Relaxed structures from a DFT study of an ordered monolayer of the phosphonic acid C4H11O3P (R-PO(OH)2 → RPO3H* + H*, R = butyl, H* on a surface anion) on bare α-Al2O3(0001)

They can include metastable forms, forms that only their symmetry keeps from distorting, and reference structures, such as a clean host or a free molecule. Many lattices were held, and may come from another functional. Learned potentials proposed many of the starting structures, and made any amorphous part.

A slab (8 Al, 4 C, 11 H, 15 O and 1 P atoms), relaxed in rev-vdW-DF2 with the first 5 atoms held:
39
Lattice="4.4914 -1.5559 0 -0.8983 4.6676 0 0 0 36" pbc="T T F"
Al 0.001 0 1
O 2.917 -0.966 1.137
O 1.299 1.069 1.137
O 3.871 1.453 1.137
Al 0.899 2.593 2.002
Al 2.696 0.518 2.3
O -0.218 1.621 3.293
O 2.3 2.11 3.307
O 0.619 4.041 3.297
Al 0.008 0.004 4.181
Al 0.901 2.581 4.643
O 3.097 -1.068 5.513
O 1.08 0.94 5.495
O -0.613 3.208 5.504
Al 2.682 0.537 6.392
Al 3.527 3.034 6.796
O 2.434 1.91 7.627
O 1.564 -0.352 7.69
O 4.212 -0.113 7.791
H 0.859 3.388 7.97
H 3.656 -0.159 8.61
Al 1.523 1.188 9.039
O 1.024 2.724 9.862
O 0.473 0.096 10.127
O 3.015 0.859 10.055
P -0.272 3.278 10.489
C -0.147 3.076 12.272
H -0.057 1.985 12.416
H 1.946 3.601 12.367
H 3.381 1.824 12.717
H 1.76 0.221 12.893
C 1.023 3.796 12.941
H 1.365 2.253 14.407
C 1.194 3.345 14.394
H 4.19 -0.785 14.631
H 0.246 3.506 14.938
C 3.225 -0.624 15.136
H 3.056 0.464 15.188
H 3.321 -0.997 16.169

A slab (8 Al, 4 C, 11 H, 15 O and 1 P atoms), relaxed in rev-vdW-DF2 with the first 5 atoms held:
39
Lattice="4.4914 -1.5559 0 -0.8983 4.6676 0 0 0 36" pbc="T T F"
Al 0.001 0 1
O 2.917 -0.966 1.137
O 1.299 1.069 1.137
O 3.871 1.453 1.137
Al 0.899 2.593 2.002
Al 2.696 0.518 2.3
O -0.218 1.621 3.293
O 2.3 2.109 3.306
O 0.619 4.041 3.298
Al 0.007 0.004 4.182
Al 0.901 2.581 4.642
O 3.098 -1.071 5.51
O 1.082 0.942 5.495
O -0.613 3.208 5.504
Al 2.686 0.536 6.395
Al 3.529 3.036 6.794
O 2.435 1.914 7.638
O 1.567 -0.352 7.681
O 4.196 -0.103 7.773
H 0.856 3.385 7.948
H 3.658 -0.193 8.597
Al 1.53 1.195 9.048
O 0.998 2.716 9.879
O 0.427 0.093 10.04
O 2.987 0.862 10.122
P -0.291 3.303 10.487
C -0.098 3.349 12.276
H 0.699 4.096 12.441
H 1.13 1.584 12.465
H 3.465 2.223 12.692
H 3.925 -0.237 12.873
C 0.264 2.041 12.974
C 0.587 2.281 14.452
H 1.407 3.02 14.515
H 1.861 0.544 14.77
H -0.282 2.756 14.941
H 0.162 0.286 15.222
C 0.979 1.026 15.221
H 1.223 1.256 16.27

A slab (8 Al, 4 C, 11 H, 15 O and 1 P atoms), relaxed in rev-vdW-DF2 with the first 5 atoms held:
39
Lattice="4.4914 -1.5559 0 -0.8983 4.6676 0 0 0 36" pbc="T T F"
Al 0.001 0 1
O 2.917 -0.966 1.137
O 1.299 1.069 1.137
O 3.871 1.453 1.137
Al 0.899 2.593 2.002
Al 2.697 0.52 2.3
O -0.214 1.623 3.295
O 2.297 2.114 3.293
O 0.62 4.047 3.307
Al 3.589 3.111 4.174
Al 0.903 2.602 4.648
O 3.143 -1.081 5.505
O 1.125 0.975 5.506
O 3.854 1.656 5.498
Al 2.684 0.491 6.428
Al 0.079 0.002 6.766
O 1.596 -0.475 7.598
O 4.153 0.073 7.704
O 2.435 2.059 7.731
H 3.609 -0.238 8.506
H 2.928 1.743 8.548
Al 0.916 2.803 8.783
O 3.124 -0.979 9.82
O -0.482 3.467 9.848
O 1.031 1.315 9.989
P 0.045 0.21 10.372
C 4.405 -1.498 12.157
H 2.761 2.37 12.315
H 3.106 0.209 12.392
H -0.019 4.342 12.531
H 0.301 2.086 12.802
C 3.99 -0.226 12.892
C 3.68 -0.502 14.365
H 1.975 3.411 14.422
H 2.381 1.209 14.715
H 0.07 0.587 14.841
C 3.272 0.735 15.155
H -0.415 3.043 15.161
H 3.039 0.487 16.203

A slab (24 Al, 8 C, 22 H, 42 O and 2 P atoms), relaxed in rev-vdW-DF2 with the first 15 atoms held:
98
Lattice="1.7966 12.4468 0 -4.4914 1.5559 0 0 0 36" pbc="T T F"
Al -4.49 1.556 1
Al -0.897 4.668 1
Al -1.796 9.335 1
O -1.574 0.59 1.137
O -3.192 2.625 1.137
O -0.621 3.009 1.137
O -2.472 5.258 1.137
O 0.401 5.737 1.137
O -1.519 7.677 1.137
O 1.121 8.369 1.137
O -0.498 10.404 1.137
O -2.417 12.344 1.137
Al -3.592 4.149 2.002
Al 0.001 7.261 2.002
Al -0.897 11.929 2.002
Al -1.797 2.075 2.299
Al -2.695 6.742 2.296
Al 0.902 9.855 2.306
O -0.223 1.62 3.3
O -2.196 3.665 3.277
O -3.884 5.597 3.281
O -1.116 6.3 3.288
O -3.087 8.348 3.3
O -0.271 8.725 3.312
O -2.006 10.957 3.315
O 0.499 11.44 3.312
O -1.183 13.372 3.305
Al -0.907 4.668 4.149
Al -1.79 9.341 4.199
Al -2.695 13.999 4.19
Al -3.613 4.142 4.635
Al 0.021 7.264 4.634
Al -0.901 11.941 4.663
O -1.366 0.474 5.512
O -3.357 2.517 5.475
O -0.642 3.238 5.511
O -2.306 5.143 5.454
O 0.235 5.612 5.452
O -1.5 7.921 5.477
O -3.158 9.833 5.538
O -2.437 12.539 5.535
O -0.695 10.315 5.586
Al -2.671 6.758 6.381
Al 0.88 9.844 6.419
Al -1.786 2.052 6.487
Al -0.948 4.674 6.71
Al -4.453 1.667 6.785
Al -1.734 9.276 6.852
O -1.31 6.219 7.491
O -2.953 1.126 7.588
O -0.371 1.638 7.666
O -2.131 3.592 7.723
O -3.859 5.773 7.665
O -2.941 8.222 7.666
O 0.621 11.367 7.737
O -0.181 8.831 7.758
O -2.056 10.889 7.877
Al -0.05 7.109 8.265
H -3.601 6.364 8.415
H -1.588 3.307 8.524
H 1.16 11.072 8.539
H -2.694 10.658 8.588
Al -0.84 12.259 8.657
Al -3.747 4.107 8.814
O -0.577 3.554 9.8
O -0.159 6.172 9.846
O -2.305 12.564 9.795
O -2.516 5.11 9.916
O -3.704 2.674 10.049
O 0.231 12.493 10.106
P -1.044 4.952 10.308
P 1.735 12.366 10.454
C -0.852 4.929 12.1
H 1.281 10.054 12.21
C -2.628 13.695 12.232
H -1.367 2.838 12.283
H 0.235 4.835 12.281
H -1.555 13.538 12.444
H -1.164 5.915 12.487
H -0.048 11.171 12.547
H -2.703 3.938 12.626
H -0.219 0.647 12.709
C -1.619 3.793 12.782
C 1.019 10.976 12.761
H 0.612 8.64 14.25
C -1.308 3.697 14.277
C 1.207 10.738 14.26
H -0.22 3.542 14.41
H -1.849 1.597 14.528
H -2.215 12.098 14.466
H -0.714 9.767 14.612
H -1.538 4.664 14.761
C 0.36 9.576 14.776
H 0.955 11.661 14.815
H -3.165 2.732 14.899
C -2.076 2.578 14.979
H 0.51 9.408 15.853
H -1.823 2.519 16.049

A slab (24 Al, 8 C, 22 H, 42 O and 2 P atoms), relaxed in rev-vdW-DF2 with the first 15 atoms held:
98
Lattice="1.7966 12.4468 0 -4.4914 1.5559 0 0 0 36" pbc="T T F"
Al -4.49 1.556 1
Al -0.897 4.668 1
Al -1.796 9.335 1
O -1.574 0.59 1.137
O -3.192 2.625 1.137
O -0.621 3.009 1.137
O -2.472 5.258 1.137
O 0.401 5.737 1.137
O -1.519 7.677 1.137
O 1.121 8.369 1.137
O -0.498 10.404 1.137
O -2.417 12.344 1.137
Al -3.592 4.149 2.002
Al 0.001 7.261 2.002
Al -0.897 11.929 2.002
Al -1.794 2.069 2.308
Al -2.697 6.741 2.298
Al 0.9 9.863 2.296
O -0.207 1.623 3.313
O -2.198 3.672 3.299
O -3.871 5.607 3.31
O -1.124 6.291 3.308
O -3.096 8.328 3.296
O -0.297 8.702 3.294
O -2.017 10.959 3.28
O 0.509 11.452 3.297
O -1.168 13.384 3.294
Al -4.467 1.554 4.222
Al -0.905 4.653 4.166
Al -1.811 9.353 4.15
Al -0.028 7.274 4.629
Al -0.863 11.939 4.634
Al -3.602 4.127 4.67
O -1.357 0.483 5.516
O -3.346 2.512 5.545
O -0.646 3.23 5.504
O -2.279 5.158 5.53
O 0.19 5.666 5.515
O -3.202 9.806 5.47
O -0.665 10.258 5.451
O -2.384 12.576 5.462
O -1.547 7.881 5.562
Al -2.755 6.736 6.421
Al 0.958 9.906 6.374
Al -1.781 2.004 6.505
Al -0.881 4.675 6.738
Al -1.825 9.364 6.717
Al -4.456 1.588 6.903
O -2.194 10.89 7.52
O -3.854 5.821 7.602
O 0.635 11.315 7.625
O -0.329 1.617 7.721
O -2.101 3.585 7.716
O -0.257 8.872 7.701
O -2.936 1.07 7.757
O -1.301 6.294 7.767
O -3.022 8.288 7.773
Al -0.925 11.835 8.254
H -0.009 9.563 8.37
H -1.633 3.202 8.516
H -1.881 5.958 8.509
Al -3.733 4.339 8.555
H -2.446 8.039 8.56
Al -0.017 7.347 8.925
O -0.974 10.867 9.837
O -0.533 3.263 9.854
O -2.446 4.887 9.861
O -1.418 8.261 9.858
O -0.088 5.832 10.04
O 1.159 8.282 10.023
P -1 4.644 10.396
P -1.843 9.681 10.366
H -2.744 12.273 11.431
C -1.589 9.693 12.148
C -1.096 4.536 12.19
H -1.143 12.438 12.153
H -2.297 6.335 12.324
H -0.497 9.774 12.263
H -1.868 3.779 12.421
C -2.198 12.212 12.39
H -1.881 8.697 12.514
H -0.132 4.14 12.556
H -0.583 6.579 12.662
C -1.426 5.885 12.838
H 0.005 0.268 12.926
C -2.305 10.79 12.951
H 1.121 8.959 13.052
C -2.747 13.259 13.359
H 0.688 11.508 13.608
H -1.895 10.775 13.979
C -1.712 5.773 14.336
H -2.18 13.263 14.305
H -2.568 5.09 14.492
H -2.88 7.609 14.52
H -0.849 5.297 14.839
H -1.148 7.812 14.874
C -2.004 7.125 14.986
H -2.212 7.022 16.061

A slab (24 Al, 8 C, 22 H, 42 O and 2 P atoms), relaxed in rev-vdW-DF2 with the first 15 atoms held:
98
Lattice="1.7966 12.4468 0 -4.4914 1.5559 0 0 0 36" pbc="T T F"
Al -4.49 1.556 1
Al -0.897 4.668 1
Al -1.796 9.335 1
O -1.574 0.59 1.137
O -3.192 2.625 1.137
O -0.621 3.009 1.137
O -2.472 5.258 1.137
O 0.401 5.737 1.137
O -1.519 7.677 1.137
O 1.121 8.369 1.137
O -0.498 10.404 1.137
O -2.417 12.344 1.137
Al -3.592 4.149 2.002
Al 0.001 7.261 2.002
Al -0.897 11.929 2.002
Al -1.794 2.071 2.306
Al -2.693 6.743 2.3
Al 0.895 9.858 2.295
O -0.201 1.623 3.312
O -2.183 3.671 3.32
O -3.857 5.606 3.314
O -1.115 6.282 3.308
O -3.102 8.326 3.287
O -0.303 8.702 3.285
O -2.026 10.971 3.279
O 0.505 11.453 3.291
O -1.179 13.385 3.297
Al -1.821 9.349 4.143
Al -0.876 4.673 4.204
Al -2.692 13.993 4.198
Al -3.559 4.138 4.645
Al -0.031 7.272 4.643
Al -0.899 11.928 4.636
O -0.682 10.274 5.42
O -1.394 0.498 5.491
O -3.348 2.487 5.545
O -0.583 3.249 5.486
O -1.579 7.844 5.519
O -3.195 9.799 5.453
O -2.401 12.578 5.525
O -2.26 5.161 5.555
O 0.184 5.66 5.562
Al -1.71 2.114 6.385
Al -2.756 6.728 6.446
Al 0.881 9.849 6.469
Al -1.804 9.347 6.684
Al 1.758 12.412 6.822
Al -0.878 4.669 6.861
O -0.298 8.91 7.535
O -0.42 1.523 7.625
O -2.228 10.843 7.551
O 0.621 11.327 7.637
O -2.061 3.518 7.659
O -3.809 5.771 7.671
O -2.993 8.256 7.754
O -1.163 6.249 7.948
O -1.233 13.4 7.996
Al -3.637 4.111 8.217
Al -0.918 11.588 8.37
H -2.43 7.999 8.548
H -2.598 1.612 8.582
Al 0.056 7.659 8.665
H -1.534 5.888 8.821
O -1.337 8.184 9.816
O -3.713 3.969 9.997
O -1.049 10.809 9.989
O 1.16 8.041 10.074
O -1.583 5.296 10.404
P -1.829 9.527 10.423
H -0.194 4.752 10.92
P -2.915 4.846 10.997
O -3.828 6.056 11.426
H -2.963 1.938 11.647
H -0.704 1.505 11.836
H 1.163 11.44 11.814
C -1.622 9.499 12.208
H -0.531 9.494 12.385
C -2.606 3.898 12.518
C -3.243 2.502 12.555
H -1.511 3.822 12.617
H -1.876 7.387 12.57
H -2.001 10.472 12.571
C -0.269 0.957 12.689
H -3.373 8.31 12.668
C 0.942 11.996 12.741
C -2.3 8.339 12.932
H -0.153 12.021 12.852
H -2.811 1.95 13.408
H -2.968 4.508 13.363
H -0.545 1.516 13.603
H 1.356 11.425 13.59
C -2.146 8.433 14.451
H -1.071 8.46 14.713
H -2.572 9.392 14.802
H 0.595 5.666 14.92
H -2.37 6.309 14.888
C -2.825 7.272 15.177
H -2.742 7.367 16.27

A slab (24 Al, 8 C, 22 H, 42 O and 2 P atoms), relaxed in rev-vdW-DF2 with the first 15 atoms held:
98
Lattice="1.7966 12.4468 0 -4.4914 1.5559 0 0 0 36" pbc="T T F"
Al -4.49 1.556 1
Al -0.897 4.668 1
Al -1.796 9.335 1
O -1.574 0.59 1.137
O -3.192 2.625 1.137
O -0.621 3.009 1.137
O -2.472 5.258 1.137
O 0.401 5.737 1.137
O -1.519 7.677 1.137
O 1.121 8.369 1.137
O -0.498 10.404 1.137
O -2.417 12.344 1.137
Al -3.592 4.149 2.002
Al 0.001 7.261 2.002
Al -0.897 11.929 2.002
Al -1.795 2.072 2.31
Al -2.693 6.743 2.296
Al 0.896 9.856 2.298
O -0.208 1.62 3.315
O -2.19 3.669 3.321
O -3.862 5.602 3.311
O -1.116 6.279 3.289
O -3.1 8.327 3.283
O -0.297 8.711 3.274
O -2.018 10.971 3.289
O 0.506 11.453 3.301
O -1.181 13.384 3.308
Al -0.883 4.678 4.198
Al -1.81 9.338 4.157
Al -2.693 13.997 4.203
Al -3.565 4.148 4.65
Al -0.011 7.267 4.621
Al -0.909 11.919 4.642
O -3.191 9.812 5.439
O -1.41 0.49 5.517
O -0.602 3.239 5.486
O 0.171 5.646 5.525
O -1.539 7.845 5.472
O -0.676 10.276 5.454
O -3.366 2.493 5.553
O -2.264 5.168 5.559
O -2.411 12.579 5.553
Al -1.728 2.117 6.393
Al -2.763 6.767 6.436
Al 0.875 9.831 6.47
Al -1.795 9.289 6.715
Al 1.729 12.42 6.83
Al -0.882 4.656 6.85
O -3.808 5.76 7.633
O -2.893 8.176 7.603
O -0.296 8.903 7.609
O -2.247 10.814 7.559
O -0.429 1.525 7.653
O -2.069 3.516 7.678
O 0.616 11.32 7.709
O -1.098 6.214 7.984
O -1.242 13.43 7.965
Al -3.644 4.132 8.219
Al 0.272 7.444 8.32
Al -0.964 11.636 8.322
H -2.605 1.637 8.558
H -1.528 5.968 8.859
O 0.938 7.991 9.938
O -3.721 4.14 10.005
O -1.317 11.028 10.035
O -1.629 5.538 10.538
H 0.172 10.45 10.657
P -2.647 10.515 10.699
H -0.233 4.882 11.072
P -2.954 4.982 11.053
O 1.034 10.248 11.129
O 0.588 4.57 11.594
H -1.489 8.851 11.868
H 0.064 1.149 12.052
H -1.863 3.195 12.101
C -2.131 9.688 12.203
H 0.505 7.032 12.388
C -2.652 3.886 12.452
H -1.493 10.38 12.782
C -3.873 3.087 12.929
C -3.295 9.146 13.042
H -2.795 1.246 13.234
H -2.21 4.478 13.272
H -0.071 2.196 13.479
H 0.63 8.431 13.482
H 1.034 11.595 13.451
H -2.185 7.419 13.686
C -3.472 1.902 13.812
C -2.802 8.211 14.148
H -0.077 5.399 14.259
C 1.617 11.981 14.304
H -2.883 2.266 14.675
H -2.136 8.767 14.835
C 0.545 6.013 14.93
H 0.946 12.596 14.926
H -2.553 12.675 14.91
H -0.103 6.776 15.393
H -3.569 6.918 15.734

A slab (16 Al, 4 C, 11 H, 27 O and 1 P atoms), relaxed in rev-vdW-DF2 with the first 10 atoms held:
59
Lattice="2.6948 7.7793 0 -4.4914 1.5559 0 0 0 36" pbc="T T F"
Al -4.49 1.556 1
Al -0.897 4.668 1
O -1.574 0.59 1.137
O -3.192 2.625 1.137
O -0.621 3.009 1.137
O -2.472 5.258 1.137
O 0.401 5.737 1.137
O -1.519 7.677 1.137
Al -3.592 4.149 2.002
Al 0.001 7.261 2.002
Al -1.796 2.076 2.299
Al -2.692 6.742 2.302
O -0.218 1.621 3.294
O -2.192 3.666 3.292
O 0.616 4.05 3.294
O -1.11 6.295 3.303
O 1.401 6.782 3.301
O -0.281 8.713 3.313
Al -0.01 0.004 4.184
Al -0.895 4.667 4.19
Al -3.587 4.146 4.62
Al 0.007 7.275 4.653
O -1.361 0.48 5.529
O -3.373 2.514 5.493
O -0.6 3.224 5.492
O -2.27 5.144 5.462
O 0.226 5.649 5.523
O -1.543 7.887 5.527
Al -1.788 2.114 6.431
Al -2.712 6.676 6.395
Al -4.398 1.538 6.781
Al -0.872 4.688 6.827
O -2.037 3.586 7.624
O -1.336 6.28 7.643
H -0.591 6.923 7.623
O -2.884 1.097 7.656
O -0.381 1.548 7.73
O 0.666 4.261 7.659
O 1.534 6.857 7.899
Al -3.531 4.207 8.276
H 1.967 6.266 8.554
Al -1.616 0.762 8.885
O -3.602 3.875 10.034
O 2.301 7.886 10.12
O -2.368 1.644 10.276
P -3.644 2.432 10.616
C -3.693 2.583 12.405
H -0.132 1.563 12.665
H -2.847 3.233 12.692
H -0.033 8.454 12.734
H -1.796 8.397 12.858
C -0.911 9.006 13.116
C -3.494 1.361 14.636
H -2.617 1.99 14.878
H 0.115 0.345 15.026
H 0.214 7.237 14.963
H -1.553 7.155 15.14
C -0.669 7.785 15.332
H -0.565 7.896 16.422
